Relaxed structures: Rh4SiP

In Rh4SiP, one P atom in 4 was replaced by C, S or Sb. All runs used one cell of 24 atoms, in which the atoms and the lattice relaxed.

Rh4SiP (R-3m), relaxed in BEEF-vdW (VASP):
{"group": "R-3m", "cell": {"a": 3.966, "c": 19.311}, "sites": [["P", "3b", 0, 0, 0.5], ["Rh", "6c", 0, 0, 0.1271], ["Rh", "6c", 0, 0, 0.3771], ["Si", "3a", 0, 0, 0]]}

C substituting for P in Rh4SiP (R-3m), 1 in 4, relaxed in r2SCAN (our DFT code):
{"group": "R3m", "cell": {"a": 7.895, "c": 18.552}, "sites": [["C", "3a", 0, 0, 0.9909], ["P", "9b", 0.1668, 0.3335, 0.3347], ["Rh", "3a", 0, 0, 0.1058], ["Rh", "3a", 0, 0, 0.3692], ["Rh", "3a", 0, 0, 0.6243], ["Rh", "3a", 0, 0, 0.8779], ["Rh", "9b", 0.0036, 0.5018, 0.1263], ["Rh", "9b", 0.0117, 0.5058, 0.8781], ["Rh", "9b", 0.0159, 0.508, 0.3737], ["Rh", "9b", 0.0236, 0.5118, 0.6328], ["Si", "3a", 0, 0, 0.4995], ["Si", "9b", 0.1678, 0.3356, 0.8344]]}

C substituting for P in Rh4SiP (R-3m), 1 in 4, relaxed in PBEsol (our DFT code):
{"group": "R3m", "cell": {"a": 7.855, "c": 18.516}, "sites": [["C", "3a", 0, 0, 0.9907], ["P", "9b", 0.1668, 0.3335, 0.3347], ["Rh", "3a", 0, 0, 0.1049], ["Rh", "3a", 0, 0, 0.3687], ["Rh", "3a", 0, 0, 0.624], ["Rh", "3a", 0, 0, 0.8774], ["Rh", "9b", 0.0043, 0.5022, 0.1263], ["Rh", "9b", 0.0127, 0.5063, 0.8783], ["Rh", "9b", 0.017, 0.5085, 0.3738], ["Rh", "9b", 0.0261, 0.513, 0.6332], ["Si", "3a", 0, 0, 0.4994], ["Si", "9b", 0.1678, 0.3356, 0.8344]]}

C substituting for P in Rh4SiP (R-3m), 1 in 4, relaxed in BEEF-vdW (VASP):
{"group": "R3m", "cell": {"a": 7.98, "c": 18.757}, "sites": [["C", "3a", 0, 0, 0.99], ["P", "9b", 0.1668, 0.3336, 0.3348], ["Rh", "3a", 0, 0, 0.1049], ["Rh", "3a", 0, 0, 0.3686], ["Rh", "3a", 0, 0, 0.6236], ["Rh", "3a", 0, 0, 0.8772], ["Rh", "9b", 0.0046, 0.5023, 0.1265], ["Rh", "9b", 0.0134, 0.5067, 0.8783], ["Rh", "9b", 0.0183, 0.5091, 0.374], ["Rh", "9b", 0.0259, 0.513, 0.6332], ["Si", "3a", 0, 0, 0.4993], ["Si", "9b", 0.1678, 0.3357, 0.8344]]}

C substituting for P in Rh4SiP (R-3m), 1 in 4, relaxed in r2SCAN+D3(BJ)-ATM (our DFT code):
{"group": "R3m", "cell": {"a": 7.872, "c": 18.527}, "sites": [["C", "3a", 0, 0, 0.9906], ["P", "9b", 0.1667, 0.3334, 0.3339], ["Rh", "3a", 0, 0, 0.1057], ["Rh", "3a", 0, 0, 0.3686], ["Rh", "3a", 0, 0, 0.6236], ["Rh", "3a", 0, 0, 0.8772], ["Rh", "9b", 0.0035, 0.5017, 0.1255], ["Rh", "9b", 0.0115, 0.5058, 0.8773], ["Rh", "9b", 0.0153, 0.5077, 0.3729], ["Rh", "9b", 0.0232, 0.5116, 0.632], ["Si", "3a", 0, 0, 0.4988], ["Si", "9b", 0.1678, 0.3355, 0.8336]]}

C substituting for P in Rh4SiP (R-3m), 1 in 4, relaxed in HSE06 (our DFT code):
{"group": "R3m", "cell": {"a": 7.885, "c": 18.288}, "sites": [["C", "3a", 0, 0, 0.9904], ["P", "9b", 0.1669, 0.3338, 0.3349], ["Rh", "3a", 0, 0, 0.1047], ["Rh", "3a", 0, 0, 0.3692], ["Rh", "3a", 0, 0, 0.6247], ["Rh", "3a", 0, 0, 0.879], ["Rh", "9b", 0.0024, 0.5012, 0.1264], ["Rh", "9b", 0.011, 0.5055, 0.8779], ["Rh", "9b", 0.016, 0.508, 0.3729], ["Rh", "9b", 0.0216, 0.5108, 0.6334], ["Si", "3a", 0, 0, 0.4992], ["Si", "9b", 0.1682, 0.3363, 0.8345]]}

S substituting for P in Rh4SiP (R-3m), 1 in 4, relaxed in r2SCAN (our DFT code):
{"group": "R-3m", "cell": {"a": 7.846, "c": 19.119}, "sites": [["P", "9e", 0, 0.5, 0], ["Rh", "6c", 0, 0, 0.1226], ["Rh", "6c", 0, 0, 0.3727], ["Rh", "18h", 0.0004, 0.5002, 0.627], ["Rh", "18h", 0.0009, 0.5004, 0.8771], ["S", "3a", 0, 0, 0], ["Si", "3b", 0, 0, 0.5], ["Si", "9d", 0, 0.5, 0.5]]}

S substituting for P in Rh4SiP (R-3m), 1 in 4, relaxed in PBEsol (our DFT code):
{"group": "R-3m", "cell": {"a": 7.812, "c": 19.047}, "sites": [["P", "9e", 0, 0.5, 0], ["Rh", "6c", 0, 0, 0.1223], ["Rh", "6c", 0, 0, 0.3726], ["Rh", "18h", 0.0009, 0.5004, 0.6271], ["Rh", "18h", 0.0009, 0.5005, 0.8772], ["S", "3a", 0, 0, 0], ["Si", "3b", 0, 0, 0.5], ["Si", "9d", 0, 0.5, 0.5]]}

S substituting for P in Rh4SiP (R-3m), 1 in 4, relaxed in BEEF-vdW (VASP):
{"group": "R-3m", "cell": {"a": 7.932, "c": 19.325}, "sites": [["P", "9e", 0, 0.5, 0], ["Rh", "6c", 0, 0, 0.1226], ["Rh", "6c", 0, 0, 0.3727], ["Rh", "18h", 0.0001, 0.5, 0.627], ["Rh", "18h", 0.0008, 0.5004, 0.8771], ["S", "3a", 0, 0, 0], ["Si", "3b", 0, 0, 0.5], ["Si", "9d", 0, 0.5, 0.5]]}

S substituting for P in Rh4SiP (R-3m), 1 in 4, relaxed in r2SCAN+D3(BJ)-ATM (our DFT code):
{"group": "R-3m", "cell": {"a": 7.828, "c": 19.074}, "sites": [["P", "9e", 0, 0.5, 0], ["Rh", "6c", 0, 0, 0.1226], ["Rh", "6c", 0, 0, 0.3727], ["Rh", "18h", 0.0004, 0.5002, 0.627], ["Rh", "18h", 0.0009, 0.5004, 0.8771], ["S", "3a", 0, 0, 0], ["Si", "3b", 0, 0, 0.5], ["Si", "9d", 0, 0.5, 0.5]]}

S substituting for P in Rh4SiP (R-3m), 1 in 4, relaxed in HSE06 (our DFT code):
{"group": "R-3m", "cell": {"a": 7.8, "c": 19.013}, "sites": [["P", "9e", 0, 0.5, 0], ["Rh", "6c", 0, 0, 0.1222], ["Rh", "6c", 0, 0, 0.3725], ["Rh", "18h", 0.001, 0.5005, 0.6272], ["Rh", "18h", 0.0011, 0.5005, 0.8773], ["S", "3a", 0, 0, 0], ["Si", "3b", 0, 0, 0.5], ["Si", "9d", 0, 0.5, 0.5]]}

Sb substituting for P in Rh4SiP (R-3m), 1 in 4, relaxed in r2SCAN (our DFT code):
{"group": "R-3m", "cell": {"a": 7.941, "c": 19.336}, "sites": [["P", "9e", 0, 0.5, 0], ["Rh", "6c", 0, 0, 0.1307], ["Rh", "6c", 0, 0, 0.3748], ["Rh", "18h", 0.0037, 0.5018, 0.1234], ["Rh", "18h", 0.018, 0.509, 0.3751], ["Sb", "3a", 0, 0, 0], ["Si", "3b", 0, 0, 0.5], ["Si", "9d", 0, 0.5, 0.5]]}

Sb substituting for P in Rh4SiP (R-3m), 1 in 4, relaxed in PBEsol (our DFT code):
{"group": "R-3m", "cell": {"a": 7.908, "c": 19.265}, "sites": [["P", "9e", 0, 0.5, 0], ["Rh", "6c", 0, 0, 0.1307], ["Rh", "6c", 0, 0, 0.3748], ["Rh", "18h", 0.0037, 0.5018, 0.1233], ["Rh", "18h", 0.018, 0.509, 0.375], ["Sb", "3a", 0, 0, 0], ["Si", "3b", 0, 0, 0.5], ["Si", "9d", 0, 0.5, 0.5]]}

Sb substituting for P in Rh4SiP (R-3m), 1 in 4, relaxed in BEEF-vdW (VASP):
{"group": "R-3m", "cell": {"a": 8.028, "c": 19.549}, "sites": [["P", "9e", 0, 0.5, 0], ["Rh", "6c", 0, 0, 0.1308], ["Rh", "6c", 0, 0, 0.3749], ["Rh", "18h", 0.0038, 0.5019, 0.1234], ["Rh", "18h", 0.0181, 0.5091, 0.375], ["Sb", "3a", 0, 0, 0], ["Si", "3b", 0, 0, 0.5], ["Si", "9d", 0, 0.5, 0.5]]}

Sb substituting for P in Rh4SiP (R-3m), 1 in 4, relaxed in r2SCAN+D3(BJ)-ATM (our DFT code):
{"group": "R-3m", "cell": {"a": 7.921, "c": 19.293}, "sites": [["P", "9e", 0, 0.5, 0], ["Rh", "6c", 0, 0, 0.1307], ["Rh", "6c", 0, 0, 0.3749], ["Rh", "18h", 0.0037, 0.5018, 0.1234], ["Rh", "18h", 0.0179, 0.509, 0.3751], ["Sb", "3a", 0, 0, 0], ["Si", "3b", 0, 0, 0.5], ["Si", "9d", 0, 0.5, 0.5]]}

Sb substituting for P in Rh4SiP (R-3m), 1 in 4, relaxed in HSE06 (our DFT code):
{"group": "R-3m", "cell": {"a": 7.913, "c": 19.151}, "sites": [["P", "9e", 0, 0.5, 0], ["Rh", "6c", 0, 0, 0.131], ["Rh", "6c", 0, 0, 0.3745], ["Rh", "18h", 0.0038, 0.5019, 0.1233], ["Rh", "18h", 0.0176, 0.5088, 0.3748], ["Sb", "3a", 0, 0, 0], ["Si", "3b", 0, 0, 0.5], ["Si", "9d", 0, 0.5, 0.5]]}
